Relaxed crystal structures

YFe4Ge2 (Pnnm), no spin, relaxed in r2SCAN:
{"group": "Pnnm", "cell": {"a": 6.998, "b": 7.358, "c": 3.717}, "sites": [["Y", "2a", 0, 0, 0], ["Fe", "4g", 0.1404, 0.4103, 0], ["Fe", "4g", 0.4327, 0.1417, 0], ["Ge", "4g", 0.2695, 0.7085, 0]]}
